Relaxed point defects in BaGe3 (P63/mmc)

Each is one defect in a periodic cell, named by the atoms that it adds and removes. Nearby atoms may have rearranged, and its site needn't be the most stable one. Unless it was free, the lattice is the bulk crystal's, which may come from another functional.

One interstitial O atom (Ba4Ge12O), relaxed in r2SCAN with the lattice free:
17
Lattice="-3.4487 -5.9733 0 6.906 -0.005 0 -0.0001 0 10.1946" pbc="T T T"
Ge -2.151 -5.19 1.25
Ge 2.146 -5.225 1.251
Ba 3.463 -2.003 1.251
Ge -0.032 -1.521 1.25
Ge 1.292 -0.75 3.585
Ge 3.443 -4.503 3.849
Ba -0.023 -3.972 3.762
Ge 5.618 -0.736 3.849
Ge 2.153 -5.229 6.348
Ge -2.1 -4.996 6.348
O -1.325 -3.221 6.348
Ba 3.295 -1.906 6.348
Ge -0.175 -1.662 6.348
Ge 3.443 -4.503 8.847
Ge 5.618 -0.736 8.847
Ba -0.023 -3.972 8.933
Ge 1.292 -0.75 9.11
